Relaxed structures: P6422 TaSi2(0001) on P6/mmm YSi2(11-20)

3 cells of TaSi2(0001) on 2 of YSi2(11-20), with [01-10] along [0001]; the film is strained by −1.5% and −3.7% in the plane and +1.2% along its normal. The learned potential PET-MAD placed the film on the substrate, for up to three pairs of terminations. DFT then relaxed up to 6 Å on each side of the interface, with the rest of the substrate held and the rest of the film rigid, and the same atoms of each slab alone.

The interface (60 Si, 18 Ta and 12 Y atoms), relaxed in r2SCAN+rVV10:
90
Lattice="-7.9507 0 0 -3.9753 -7.0437 0 0 0 38.4" pbc="T T F"
Si -9.939 -5.813 7.406
Si -5.964 -5.813 7.406
Si -5.966 -1.216 7.41
Si -1.991 -1.216 7.41
Y -7.955 -3.51 7.675
Y -3.98 -3.51 7.675
Y -7.954 -7.038 9.464
Y -3.978 -7.038 9.464
Si -9.941 -4.719 9.49
Si -5.965 -4.719 9.49
Si -5.967 -2.314 9.493
Si -1.992 -2.314 9.493
Si -9.94 -5.877 11.508
Si -5.964 -5.877 11.508
Y -7.952 -3.519 11.52
Y -3.977 -3.519 11.52
Si -5.96 -1.16 11.511
Si -1.984 -1.16 11.511
Y -7.953 -7.018 13.486
Y -3.98 -7.017 13.483
Si -9.953 -4.661 13.517
Si -5.961 -4.655 13.506
Si -5.974 -2.337 13.526
Si -1.981 -2.332 13.538
Si -5.966 -5.807 15.521
Y -7.948 -3.486 15.464
Y -3.99 -3.448 15.461
Si -5.97 -1.113 15.508
Si -9.982 -5.702 15.629
Si -1.958 -1.217 15.62
Y -7.96 -6.97 17.287
Y -3.983 -6.978 17.334
Si -5.868 -4.661 17.642
Si -6.05 -2.238 17.635
Si -2.043 -2.13 17.841
Si -9.921 -4.776 17.854
Si -8.617 -5.794 19.848
Si -3.346 -1.098 19.846
Si -3.29 -5.797 19.863
Si -7.321 -3.511 19.916
Si -4.641 -3.377 19.909
Si -0.728 -1.091 19.865
Ta -5.986 -5.782 19.962
Ta -5.978 -1.107 19.958
Ta -2.006 -3.444 20.07
Si -5.347 -7.008 22.147
Si -10.597 -6.923 22.146
Si -6.621 -4.561 22.142
Si -5.348 -2.326 22.14
Ta -7.972 -6.966 22.2
Si -9.309 -4.686 22.182
Ta -3.992 -4.62 22.171
Ta -7.978 -2.269 22.173
Si -2.66 -2.201 22.181
Si -6.622 -7.013 24.382
Ta -3.997 -6.962 24.395
Si -9.324 -6.913 24.381
Si -2.648 -4.664 24.378
Ta -7.97 -4.615 24.401
Si -5.346 -4.567 24.376
Si -6.624 -2.315 24.377
Ta -4 -2.266 24.401
Si -1.372 -2.218 24.379
Si -8.69 -5.781 26.595
Ta -5.984 -5.79 26.596
Si -3.28 -5.796 26.597
Si -7.256 -3.448 26.597
Si -4.715 -3.433 26.595
Ta -2.009 -3.442 26.596
Ta -5.984 -1.094 26.596
Si -3.28 -1.1 26.597
Si -0.74 -1.085 26.595
Ta -7.973 -6.961 28.771
Si -5.343 -7.016 28.784
Si -10.598 -6.907 28.786
Si -9.319 -4.668 28.784
Si -6.622 -4.559 28.786
Ta -3.998 -4.613 28.771
Ta -7.973 -2.265 28.771
Si -5.343 -2.32 28.784
Si -2.647 -2.211 28.786
Ta -3.992 -6.958 30.929
Ta -7.967 -4.61 30.929
Ta -3.992 -2.262 30.929
Si -9.304 -6.962 31.022
Si -6.634 -6.95 31.011
Si -5.328 -4.614 31.022
Si -2.659 -4.602 31.011
Si -6.634 -2.254 31.011
Si -1.353 -2.267 31.022

The strained slab of P6422 TaSi2(0001) alone (36 Si and 18 Ta atoms), relaxed in r2SCAN+rVV10:
54
Lattice="-7.9507 0 0 -3.9753 -7.0437 0 0 0 25.6" pbc="T T F"
Si -8.646 -5.799 7.148
Si -3.376 -0.974 7.148
Si -3.375 -5.671 7.151
Si -4.671 -3.448 7.152
Si -7.352 -3.325 7.152
Si -0.697 -1.102 7.151
Ta -6.011 -5.734 7.36
Ta -2.036 -3.386 7.357
Ta -6.011 -1.039 7.361
Si -5.374 -6.965 9.47
Si -10.624 -6.852 9.469
Ta -8 -6.908 9.469
Si -9.35 -4.617 9.468
Ta -4.025 -4.561 9.47
Si -6.649 -4.504 9.469
Si -5.374 -2.269 9.47
Ta -7.999 -2.212 9.47
Si -2.674 -2.156 9.468
Si -6.651 -6.952 11.679
Si -9.347 -6.864 11.679
Ta -4.023 -6.908 11.708
Ta -7.999 -4.56 11.708
Si -2.675 -4.604 11.679
Si -5.372 -4.517 11.68
Si -6.65 -2.256 11.68
Ta -4.023 -2.212 11.708
Si -1.397 -2.169 11.679
Si -8.716 -5.726 13.898
Ta -6.011 -5.735 13.9
Si -3.306 -5.742 13.9
Si -7.282 -3.394 13.9
Si -4.741 -3.378 13.898
Ta -2.035 -3.387 13.9
Ta -6.011 -1.039 13.9
Si -3.306 -1.046 13.9
Si -0.766 -1.03 13.898
Si -5.37 -6.962 16.087
Si -10.624 -6.852 16.089
Ta -7.999 -6.907 16.074
Si -9.345 -4.614 16.087
Ta -4.024 -4.559 16.074
Si -6.648 -4.504 16.089
Si -5.369 -2.266 16.087
Ta -7.999 -2.211 16.074
Si -2.673 -2.156 16.089
Ta -4.018 -6.903 18.232
Ta -7.993 -4.556 18.232
Ta -4.018 -2.208 18.232
Si -9.33 -6.908 18.325
Si -6.66 -6.895 18.315
Si -5.354 -4.56 18.325
Si -2.685 -4.547 18.315
Si -6.66 -2.2 18.315
Si -1.379 -2.212 18.325
